Relaxed structures: amorphous SiO2/HfO2 with an oxide layer of 75% Cs and 25% La

Each slab has the added oxide between SiO2 below and HfO2 above. Learned potentials melted, quenched and relaxed it. DFT then relaxed only its middle, for up to 12 steps.

A slab (Cs6Hf24La2O102Si24), relaxed in r2SCAN:
158
Lattice="10.5 0 0 0 10.5 0 0 0 30" pbc="T T F"
O 8.064 9.692 5.01
O 6.904 7.275 5.251
O 8.141 2.042 5.451
O 1.685 6.778 5.521
O 9.667 7.594 5.525
O 1.143 9.414 5.515
O 4.306 6.373 5.647
Si 8.178 8.204 5.715
O 1.596 1.596 5.829
O 2.412 4.269 5.889
Si 8.206 0.493 6.005
Si 0.683 7.931 6.049
O 10.346 3.455 6.203
Si 2.838 5.842 6.174
Si 5.647 7.048 6.303
Si 0.858 0.258 6.396
O 9.749 0.4 6.519
Si 1.409 3.101 6.462
Si 8.802 3.103 6.528
O 8.108 4.556 6.703
O 5.395 8.51 7.033
O 6.993 0.261 7.099
O 7.948 8.412 7.336
O 6.148 6.028 7.451
O 0.767 7.976 7.679
O 2.857 6.079 7.768
Si 6.639 9.309 7.768
O 8.52 2.298 7.924
O 1.36 10.481 7.919
O 1.627 2.932 8.049
Si 7.375 5.182 8.02
O 8.385 6.171 8.795
Si 0.899 9.18 8.77
O 6.852 3.969 8.954
Si 7.658 2.606 9.263
O 6.389 9.335 9.331
O 3.487 4.032 9.399
Si 3.252 5.649 9.358
Si 2.25 2.976 9.503
O 9.961 9.472 9.459
O 6.455 1.627 9.779
O 1.934 8.799 9.954
O 2.592 1.515 10.08
O 4.599 6.272 10.091
O 1.951 5.919 10.337
Si 8.637 6.164 10.383
O 8.685 2.742 10.492
O 1.197 3.483 10.613
O 9.873 5.195 10.608
Si 6.618 9.363 10.916
O 7.205 5.779 11.049
Si 9.534 9.087 10.964
Si 0.874 4.969 11.131
O 9.161 7.523 11.073
Si 5.873 1.581 11.3
Si 5.674 6.395 11.347
O 8.131 9.795 11.274
O 6.078 7.992 11.537
Si 1.944 8.955 11.587
O 5.757 0.004 11.656
Si 2.942 1.394 11.675
O 4.417 2.102 11.678
O 0.313 9.418 11.934
O 2.819 10.295 11.969
Si 8.433 2.611 12.096
O 6.815 2.448 12.278
O 2.403 7.827 12.545
O 9.178 1.352 12.671
O 0.791 4.983 12.763
O 5.36 5.882 12.812
O 2.197 2.069 12.896
O 8.822 3.971 12.895
La 0.43 0.863 13.826
Si 10.159 4.335 13.822
La 7.492 6.373 14.114
Cs 4.749 9.163 14.104
Cs 4.609 3.499 14.359
O 8.288 8.436 14.414
O 0.178 3.07 14.642
O 9.574 5.499 14.76
Cs 1.012 7.428 14.86
O 10.297 10.214 15.725
O 5.974 1.295 15.878
Hf 8.549 9.376 16.107
O 6.562 6.192 16.16
O 6.462 9.028 16.535
Cs 1.754 2.239 16.959
Cs 8.373 3.632 17.332
O 8.818 7.848 17.372
Hf 6.026 0.351 17.472
O 8.169 0.266 17.775
Hf 6.656 7.275 17.795
Cs 3.2 7.923 17.923
O 3.977 0.353 17.988
O 5.372 6.056 18.842
O 0.496 5.986 18.998
O 5.885 8.975 18.983
O 5.885 1.889 19.05
O 10.416 1.811 19.167
Hf 9.557 7.389 19.224
O 0.316 9.123 19.158
O 7.826 6.404 19.32
Hf 9.299 0.155 19.475
Hf 4.026 1.218 19.72
O 2.714 2.712 19.754
O 8.442 8.835 20.191
O 7.688 4.001 20.37
Hf 6.284 5.569 20.532
O 2.506 0.206 20.588
O 2.501 7.416 20.644
O 7.823 0.709 20.683
Hf 1.096 2.097 20.726
Hf 6.739 2.414 20.829
Hf 1.28 5.816 20.787
Hf 6.571 9.26 20.793
Hf 1.426 9.099 20.872
O 5.252 0.421 21.241
O 0.447 3.939 21.245
O 10.47 7.29 21.242
O 0.037 0.294 21.304
O 5.256 3.871 21.262
O 5.751 7.429 21.309
O 6.535 2.148 22.935
O 1.279 2.151 22.927
O 1.284 5.647 22.927
O 6.535 5.641 22.932
O 1.279 9.145 22.926
O 6.529 9.151 22.934
O 4.005 2.147 23.12
O 9.255 2.151 23.131
O 4.007 5.647 23.128
O 9.256 5.651 23.123
O 9.249 9.148 23.118
O 4.003 9.15 23.129
Hf 5.12 0.4 23.418
Hf 10.365 0.398 23.407
Hf 5.122 3.897 23.415
Hf 10.37 3.902 23.412
Hf 5.118 7.399 23.415
Hf 10.369 7.401 23.408
Hf 2.532 2.147 24.511
Hf 7.783 2.148 24.521
Hf 2.531 5.646 24.514
Hf 7.785 5.648 24.516
Hf 2.529 9.147 24.513
Hf 7.783 9.147 24.515
O 1.232 0.398 24.879
O 3.674 0.402 24.939
O 6.486 0.402 24.894
O 8.928 0.393 24.935
O 1.234 3.903 24.889
O 3.676 3.893 24.934
O 6.486 3.897 24.893
O 8.929 3.903 24.94
O 1.236 7.399 24.884
O 3.677 7.397 24.939
O 6.488 7.397 24.885
O 8.93 7.4 24.936

A slab (Cs6Hf24La2O102Si24), relaxed in r2SCAN:
158
Lattice="10.5 0 0 0 10.5 0 0 0 30" pbc="T T F"
O 5.563 3.87 5.105
O 8.309 4.967 5.119
O 2.836 3.386 5.339
O 0.028 6.51 5.378
O 0.514 9.245 5.494
O 0.252 3.848 5.602
O 1.137 1.319 5.797
Si 7.028 4.199 5.807
Si 9.777 5.136 5.841
O 6.629 0.207 5.999
O 9.182 0.542 6.018
O 7.637 2.713 6.015
Si 4.324 3.213 5.981
O 4.456 1.588 6.11
Si 1.472 2.885 6.075
Si 0.607 7.782 6.209
O 4.326 9.26 6.158
Si 0.201 0.11 6.33
Si 7.81 1.194 6.515
O 2.194 7.564 6.527
Si 5.103 0.162 6.551
O 6.644 5.121 7.102
Si 3.623 8.075 7.097
O 4.559 6.758 7.311
O 4.365 4.037 7.404
O 9.522 5.233 7.428
O 10.154 7.907 7.532
O 1.792 2.909 7.667
Si 5.218 5.362 7.87
O 0.399 10.289 7.951
O 7.838 1.337 8.117
O 5.194 0.178 8.159
O 3.38 8.829 8.523
Si 10.381 8.952 8.764
Si 9.791 4.735 8.938
O 8.85 3.454 9.217
Si 1.897 3.285 9.252
O 0.894 4.601 9.262
Si 4.359 9.855 9.314
Si 7.731 2.294 9.413
O 5.271 5.322 9.458
O 8.998 9.181 9.617
O 6.2 2.869 9.653
O 3.438 3.505 9.844
O 9.316 5.879 9.945
Si 5.014 3.87 10.197
O 0.706 8.626 10.166
O 5.216 8.816 10.182
O 3.587 0.327 10.329
O 1.18 2.248 10.264
O 7.256 7.382 10.439
O 8.18 1.428 10.689
Si 9.78 8.868 11.039
Si 8.395 6.47 11.096
Si 6.095 8.107 11.3
Cs 2.423 6.588 11.479
O 5.244 4.245 11.754
Si 1.197 2.423 11.917
O 9.406 7.519 11.869
Si 3.535 0.285 11.989
O 9.669 10.107 12.033
Si 8.896 1.054 12.075
O 7.68 5.402 12.068
O 5.436 6.873 12.146
O 6.698 9.243 12.266
O 5.04 0.879 12.446
O 2.314 1.308 12.409
O 10.139 2.03 12.46
O 1.532 3.858 12.453
Si 6.095 5.405 12.62
O 3.349 9.361 12.656
Si 6.264 0.036 13.191
O 7.692 0.952 13.181
O 6.005 5.158 14.151
Cs 3.781 3.315 14.37
O 5.848 10.102 14.649
Cs 10.387 4.812 14.664
La 3.481 9.197 15.139
Cs 10.369 0.392 15.31
O 1.389 8.472 15.482
O 2.806 0.751 15.769
Cs 6.815 1.53 16.525
Cs 6.997 6.514 16.496
O 1.042 2.855 17.013
O 0.814 5.604 17.218
Hf 2.638 1.753 17.444
O 4.155 2.974 17.438
O 3.704 8.379 17.413
La 1.166 7.74 17.591
Hf 0.821 4.153 18.593
O 9.102 0.131 18.75
O 3.042 0.158 18.742
O 9.388 7.862 18.697
O 6.263 7.9 18.9
O 6.16 10.404 18.922
O 6.393 2.678 19.024
O 2.814 5.065 18.97
O 6.197 5.148 19.02
O 9.422 5.188 18.983
Hf 4.533 9.097 19.057
Hf 4.564 3.851 19.242
O 9.813 2.779 19.337
O 2.102 2.566 19.401
Hf 7.919 9.066 19.352
Hf 8.004 3.804 19.64
O 1.121 7.469 20.078
Hf 9.57 1.094 20.415
Hf 9.728 6.589 20.391
O 4.206 7.569 20.351
Hf 2.736 1.072 20.549
Hf 6.176 1.227 20.508
Hf 6.133 6.533 20.506
O 4.438 2.353 20.6
Hf 2.609 6.233 20.587
O 7.946 7.62 20.812
O 0.888 0.252 20.927
O 0.856 5.077 20.939
O 7.913 2.312 20.966
O 4.48 5.102 21.014
O 4.425 10.306 20.954
O 7.892 10.307 21.002
O 7.842 5.143 21.066
O 2.646 1.043 22.648
O 6.151 1.04 22.647
O 9.65 1.044 22.648
O 2.655 6.293 22.661
O 6.154 6.292 22.661
O 9.657 6.297 22.667
O 6.154 3.765 22.85
O 2.655 9.013 22.845
O 6.153 9.011 22.846
O 2.651 3.766 22.852
O 9.653 3.77 22.856
O 9.654 9.016 22.853
Hf 0.903 4.884 23.149
Hf 4.403 4.881 23.141
Hf 7.903 4.884 23.146
Hf 0.905 10.132 23.129
Hf 4.404 10.13 23.127
Hf 7.902 10.129 23.131
Hf 2.65 2.291 24.236
Hf 6.151 2.291 24.234
Hf 9.65 2.291 24.237
Hf 2.656 7.547 24.243
Hf 6.154 7.545 24.244
Hf 9.656 7.548 24.25
O 0.898 0.997 24.605
O 4.401 0.998 24.599
O 7.9 0.997 24.604
O 4.406 6.25 24.616
O 7.904 6.25 24.621
O 0.911 6.251 24.624
O 0.901 3.438 24.67
O 4.401 3.439 24.665
O 7.9 3.438 24.669
O 0.908 8.694 24.663
O 4.405 8.695 24.664
O 7.902 8.693 24.665

A slab (Cs6Hf24La2O102Si24), relaxed in r2SCAN:
158
Lattice="10.5 0 0 0 10.5 0 0 0 30" pbc="T T F"
O 8.124 0.929 5.162
O 7.974 6.078 5.306
O 0.269 1.223 5.434
O 9.106 3.44 5.363
O 7.489 8.835 5.38
O 5.513 0.102 5.476
Si 9.298 1.867 5.801
Si 7.098 10.354 5.824
O 2.879 0.58 5.975
O 4.642 2.486 6.067
Si 8.251 4.642 6.085
O 5.643 7.14 6.1
Si 7.268 7.373 6.06
O 1.047 9.253 6.239
O 6.774 4.021 6.285
O 4.247 4.987 6.322
Si 1.318 0.357 6.355
Si 4.408 0.924 6.359
O 2.831 7.26 6.419
Si 4.265 6.544 6.742
Si 5.257 3.793 6.754
Si 1.547 7.996 7.145
O 7.22 0.104 7.436
O 9.171 1.807 7.421
O 0.276 7.023 7.428
O 9.016 5.047 7.474
O 8.074 7.434 7.493
O 4.71 0.629 7.949
O 1.049 0.831 7.892
Si 9.333 6.546 8.048
O 5.75 8.758 8.253
O 5.366 3.629 8.366
O 4.401 6.579 8.364
Si 6.03 10.327 8.49
Si 10.263 1.562 8.573
O 2.059 8.61 8.553
O 2.837 3.448 8.926
O 0.232 2.957 9.226
Si 5.143 7.646 9.318
Si 4.32 3.789 9.598
O 9.303 6.4 9.622
O 9.63 0.538 9.721
Cs 7.886 3.378 9.863
O 6.289 0.229 10.029
Si 1.567 3.547 9.96
Si 2.464 8.685 10.095
O 6.224 6.919 10.233
O 4.036 8.356 10.274
O 1.276 5.044 10.434
O 4.628 5.076 10.525
O 4.677 2.546 10.576
O 1.537 7.582 10.754
O 2.197 10.076 10.86
O 9.002 8.56 10.996
Si 8.99 6.91 11.127
Si 9.33 10.173 11.112
O 1.864 2.64 11.243
Si 5.995 5.78 11.519
Si 1.301 6.227 11.577
Si 6.413 0.184 11.694
O 8.044 0.303 11.846
O 7.77 6.047 11.754
Si 5.151 2.9 12.088
O 6.228 4.126 12.123
O 10.229 6.393 12.068
O 0.001 10.422 12.182
O 5.742 9.479 12.43
Si 1.605 10.19 12.398
O 5.987 1.571 12.476
Si 2.264 2.584 12.816
O 2.298 6.031 12.775
O 5.43 6.466 12.84
O 3.836 3.076 13.034
O 2.229 0.993 13.157
O 1.949 8.949 13.301
La 4.063 8.062 13.551
O 1.236 3.367 13.735
Cs 8.694 4.027 13.976
Cs 7.854 8.248 14.271
La 1.671 5.336 14.932
O 10.418 6.772 15.536
O 3.381 6.706 15.578
O 4.743 8.965 15.751
Cs 0.751 1.542 15.979
Cs 5.401 1.075 16.36
O 8.998 3.811 16.803
O 2.344 4.121 16.811
Cs 5.527 4.709 16.912
O 9.118 9.176 16.891
Hf 3.61 8.048 16.991
Hf 0.05 7.852 17.086
O 1.77 8.931 17.149
O 7.504 0.912 18.366
O 0.273 6.15 18.396
O 3.413 6.376 18.378
O 3.235 0.894 18.471
Hf 9.188 4.545 18.486
O 7.616 5.845 18.507
Hf 2.109 4.727 18.614
O 0.189 0.667 18.693
Hf 8.799 10.001 18.731
O 3.91 8.835 18.918
O 0.49 3.593 19.135
O 10.409 8.663 19.127
Hf 1.948 10.014 19.104
O 5.589 2.816 19.268
O 7.552 8.678 19.513
O 3.131 3.646 19.811
O 8.675 3.143 19.918
Hf 7.074 1.844 20.062
Hf 3.924 1.904 20.05
Hf 7.294 6.898 20.131
Hf 0.004 1.981 20.204
Hf 3.644 7.306 20.186
Hf 0.383 7.161 20.309
O 1.976 8.527 20.527
O 1.995 5.977 20.621
O 5.42 6.358 20.623
O 8.955 0.626 20.661
O 1.893 0.903 20.681
O 9.11 6.143 20.706
O 5.49 0.715 20.767
O 0.226 1.954 22.344
O 3.725 1.961 22.34
O 7.226 1.961 22.342
O 0.229 7.204 22.348
O 3.726 7.212 22.345
O 7.225 7.213 22.348
O 0.228 4.678 22.538
O 3.727 4.686 22.541
O 7.23 4.687 22.536
O 0.226 9.928 22.529
O 3.727 9.934 22.543
O 7.226 9.935 22.541
Hf 1.975 0.548 22.822
Hf 5.476 0.551 22.828
Hf 8.977 0.55 22.823
Hf 1.976 5.799 22.83
Hf 5.478 5.803 22.826
Hf 8.98 5.801 22.829
Hf 0.226 3.21 23.929
Hf 3.725 3.213 23.926
Hf 7.227 3.217 23.925
Hf 0.227 8.465 23.927
Hf 3.726 8.463 23.931
Hf 7.226 8.466 23.932
O 1.975 1.918 24.294
O 5.473 1.923 24.297
O 8.975 1.92 24.296
O 1.979 7.171 24.302
O 5.474 7.172 24.3
O 8.977 7.173 24.3
O 1.974 4.36 24.358
O 5.479 4.363 24.35
O 8.977 4.362 24.355
O 1.971 9.613 24.353
O 5.477 9.614 24.36
O 8.98 9.615 24.352

A slab (Cs6Hf24La2O102Si24), relaxed in r2SCAN:
158
Lattice="10.5 0 0 0 10.5 0 0 0 30" pbc="T T F"
O 7.371 4.934 5.294
O 4.651 5.591 5.266
O 1.428 1.684 5.541
O 9.384 2.866 5.536
O 2.756 3.813 5.502
O 6.246 7.569 5.48
O 9.777 0.232 5.805
Si 6.162 5.963 5.783
O 4.251 1.66 5.968
Si 10.389 1.69 6.109
O 6.855 2.518 6.146
Si 8.045 3.649 6.122
Si 3.29 5.213 6.085
O 2.093 6.323 6.097
O 6.211 10.37 6.106
Si 2.782 2.344 6.19
O 8.3 8.687 6.254
O 0.492 8.458 6.444
Si 6.706 8.83 6.426
Si 5.757 1.38 6.581
Si 9.676 9.382 6.689
Si 1.117 7.121 7.135
O 6.214 5.723 7.388
O 8.59 4.231 7.562
O 3.717 4.89 7.615
O 10.267 6.33 7.621
O 10.495 1.789 7.741
O 2.528 2.356 7.809
O 6.161 8.542 7.923
O 5.701 1.542 8.194
O 9.468 9.701 8.26
O 0.676 4.146 8.426
Si 9.78 4.975 8.387
Si 5.046 5.304 8.42
O 2.06 7.514 8.406
Si 1.121 2.605 8.582
O 5.355 3.967 9.3
O 5.037 6.569 9.414
Si 5.681 8.084 9.382
Si 5.446 2.364 9.538
Si 10.03 9.57 9.779
O 9.237 5.268 9.897
O 0.006 8.045 9.904
O 4.507 9.025 9.919
Si 1.465 7.365 9.973
O 1.18 2.475 10.158
O 0.777 0.002 10.305
O 4.141 1.725 10.28
O 6.913 8.217 10.418
O 6.705 2.142 10.535
O 1.15 5.864 10.601
O 8.848 9.872 10.803
O 2.341 8.182 11.031
Si 0.995 1.318 11.249
Si 10.161 5.441 11.25
Si 3.889 8.611 11.395
Si 7.604 9.163 11.546
Si 3.896 1.161 11.787
Si 6.701 1.584 12.058
O 9.988 4.051 12.09
O 3.882 10.092 12.11
O 6.793 10.47 12.105
O 2.344 1.512 12.174
O 10.231 1.49 12.205
O 9.846 6.635 12.269
O 4.544 7.522 12.281
Cs 6.321 5.364 12.36
O 5.147 1.85 12.637
O 7.865 2.392 12.833
O 7.94 8.258 12.797
Si 9.505 2.744 12.999
Cs 2.667 5.278 13.324
Si 8.97 7.206 13.578
Cs 1.731 9.213 14.189
O 8.174 6.039 14.285
O 9.907 2.728 14.512
O 9.787 8.086 14.63
Cs 8.339 10.486 15.486
Cs 4.787 0.559 15.758
O 2.565 4.173 15.866
O 3.061 7.335 15.863
O 6.372 7.751 16.123
O 0.057 5.58 16.17
O 5.513 3.288 16.505
La 8.518 6.891 16.605
La 10.244 3.43 16.818
Hf 1.889 5.989 16.837
Hf 4.737 7.557 17.087
O 8.378 2.087 17.373
Hf 3.758 3.656 17.372
O 8.102 4.855 17.776
O 3.868 5.754 17.846
O 4.407 9.319 17.926
Hf 6.842 3.201 18.031
O 3.546 1.816 18.079
O 1.159 7.185 18.194
O 1.659 4.273 18.263
O 8.588 10.023 18.445
Cs 1.413 10.19 18.51
O 8.391 7.15 18.994
O 5.583 7.273 18.978
O 0.023 2.304 19.136
O 5.01 3.845 19.134
O 6.392 1.529 19.162
Hf 8.697 1.374 19.47
O 8.089 3.332 19.767
Hf 4.456 1.79 19.93
Hf 8.366 5.333 19.852
Hf 4.637 5.771 19.907
Hf 4.801 8.998 19.885
Hf 1.3 3.552 20.108
Hf 8.58 8.874 20.066
Hf 1.372 6.956 20.152
O 3.286 7.691 20.185
O 3.585 0.01 20.398
O 2.74 5.24 20.543
O 10.358 5.155 20.466
O 10.372 8.086 20.519
O 9.727 0.065 20.599
O 2.924 2.708 20.641
O 6.527 5.389 20.602
O 6.633 9.589 20.567
O 1.33 1.309 22.197
O 4.824 1.308 22.191
O 8.333 1.311 22.189
O 1.33 6.558 22.193
O 4.827 6.559 22.193
O 8.331 6.561 22.19
O 1.328 4.036 22.387
O 4.825 4.037 22.382
O 8.327 4.039 22.383
O 1.33 9.284 22.384
O 4.826 9.287 22.389
O 8.33 9.291 22.385
Hf 3.076 5.156 22.678
Hf 6.577 5.156 22.676
Hf 10.077 5.155 22.676
Hf 3.078 10.405 22.682
Hf 6.578 10.404 22.676
Hf 10.081 10.407 22.677
Hf 1.327 2.571 23.778
Hf 4.826 2.57 23.772
Hf 8.327 2.569 23.771
Hf 1.328 7.82 23.776
Hf 4.828 7.819 23.777
Hf 8.329 7.822 23.773
O 6.579 1.281 24.142
O 10.078 1.281 24.148
O 3.077 6.531 24.148
O 6.579 6.531 24.145
O 10.078 6.532 24.144
O 3.079 1.282 24.151
O 3.078 3.723 24.204
O 6.575 3.72 24.198
O 10.075 3.722 24.202
O 3.076 8.972 24.209
O 6.578 8.972 24.201
O 10.078 8.974 24.202

A slab (Cs6Hf24La2O102Si24), relaxed in r2SCAN:
158
Lattice="10.5 0 0 0 10.5 0 0 0 31" pbc="T T F"
O 0.847 8.879 5.494
O 0.932 1.259 5.71
O 0.265 6.257 5.821
O 2.784 7.264 5.836
Si 1.23 7.497 6.264
Si 0.783 10.255 6.345
O 1.045 3.868 6.415
O 5.348 8.243 6.446
O 8.918 4.305 6.483
O 4.71 5.647 6.574
Si 10.377 4.962 6.728
Si 4.135 7.156 6.693
Si 1.398 2.364 6.839
O 9.794 10.191 6.941
O 8.168 1.87 7.064
O 2.973 2.084 7.14
O 4.761 0.127 7.23
O 6.418 3.913 7.261
Si 7.937 3.423 7.438
O 7.31 9.97 7.446
O 2.071 10.156 7.363
Si 5.804 9.42 7.514
Si 8.584 0.428 7.688
Si 3.33 0.616 7.77
Si 5.347 4.935 7.89
O 1.03 7.616 7.894
O 0.608 2.029 8.22
O 10.328 5.417 8.29
O 3.703 7.353 8.252
O 4.253 4.157 8.799
O 5.888 6.121 8.912
O 8.192 3.64 9.011
O 5.713 8.797 9.018
Si 0.256 6.779 9.059
O 9.165 0.664 9.21
Si 4.938 7.411 9.308
O 3.46 0.611 9.377
Si 10.424 1.639 9.629
O 9.457 7.502 9.674
Si 4.068 3.696 10.338
O 1.196 6.26 10.276
O 2.634 2.932 10.431
O 1.063 0.847 10.533
O 10.073 2.957 10.503
Si 2.62 1.319 10.571
O 5.173 2.515 10.637
Si 8.654 3.79 10.55
O 4.462 7.4 10.838
O 8.566 5.377 10.987
Si 8.892 7.006 11.139
O 5.891 10.315 11.168
O 4.119 4.89 11.434
O 7.754 8.145 11.43
Si 5.165 1.205 11.613
O 7.8 2.872 11.58
O 3.548 0.909 11.864
Si 1.003 6.109 11.913
Si 3.972 6.415 12.04
Si 7.005 9.464 12.065
O 10.17 7.104 12.164
O 8.074 0.189 12.374
O 2.425 6.779 12.444
O 0.766 4.737 12.635
Si 7.654 1.757 12.783
O 5.987 1.657 12.957
Cs 0.378 9.836 13.131
O 4.853 6.653 13.352
O 6.247 8.937 13.385
O 8.421 2.214 14.072
O 7.392 6.657 14.239
Si 6.061 7.478 14.239
La 0.042 3.325 14.456
Cs 3.98 10.32 14.602
O 1.506 1.698 14.677
Cs 6.268 4.146 15.134
O 5.358 7.874 15.654
O 1.021 9.579 15.82
Cs 2.211 6.846 16.032
O 10.356 4.772 16.227
Hf 1.343 0.816 16.503
Cs 9.227 7.55 16.522
O 10.272 2.085 16.743
O 3.328 1.263 16.914
O 6.992 5.99 17.398
Cs 7.808 0.583 17.511
O 7.836 3.496 17.708
Hf 9.933 3.743 17.846
La 5.438 7.492 18.088
Si 7.342 4.85 18.487
O 1.557 0.141 18.575
O 1.003 7.674 18.655
Hf 3.711 0.81 18.763
O 1.1 4.642 18.862
O 4.109 9.395 19.08
O 5.584 1.506 19.178
O 8.831 5.18 19.172
O 10.33 2.323 19.448
O 3.815 6.492 19.414
O 6.11 4.914 19.532
O 9.32 8.963 19.677
Hf 0.809 9.363 19.849
Hf 1.785 6.465 19.954
O 6.38 8.543 19.997
O 2.933 1.98 20.117
Hf 1.537 3.279 20.289
O 2.322 8.347 20.859
Hf 6.227 1.747 20.997
O 7.936 3.081 21.038
O 2.691 4.764 20.957
Hf 4.651 5.178 20.975
Hf 4.392 8.732 21.029
O 7.842 0.411 21.068
Hf 8.013 8.757 21.084
Hf 9.416 1.697 21.17
Hf 9.046 5.245 21.228
O 0.216 6.374 21.295
O 0.195 0.067 21.495
O 7.975 6.801 21.471
O 5.23 10.47 21.635
O 5.316 3.412 21.669
O 0.079 3.462 21.695
O 5.135 6.962 21.699
O 4.06 1.699 23.288
O 9.307 1.697 23.285
O 4.055 5.19 23.29
O 9.305 5.19 23.292
O 4.059 8.69 23.291
O 9.307 8.688 23.29
O 1.333 1.693 23.485
O 6.584 1.692 23.48
O 1.33 5.192 23.494
O 6.582 5.191 23.487
O 1.333 8.69 23.488
O 6.583 8.691 23.485
Hf 0.218 3.442 23.777
Hf 5.467 3.441 23.773
Hf 0.218 6.941 23.78
Hf 5.468 6.939 23.774
Hf 0.221 10.442 23.772
Hf 5.471 10.442 23.774
Hf 2.805 1.692 24.872
Hf 8.055 1.692 24.869
Hf 2.804 5.19 24.877
Hf 8.053 5.19 24.875
Hf 2.804 8.69 24.875
Hf 8.053 8.69 24.873
O 4.096 3.441 25.247
O 9.346 3.44 25.249
O 4.095 6.94 25.245
O 4.098 10.444 25.244
O 9.347 10.444 25.239
O 1.655 3.44 25.304
O 6.905 3.44 25.298
O 1.655 6.943 25.308
O 6.905 6.942 25.301
O 9.345 6.941 25.25
O 1.658 10.442 25.298
O 6.908 10.443 25.298
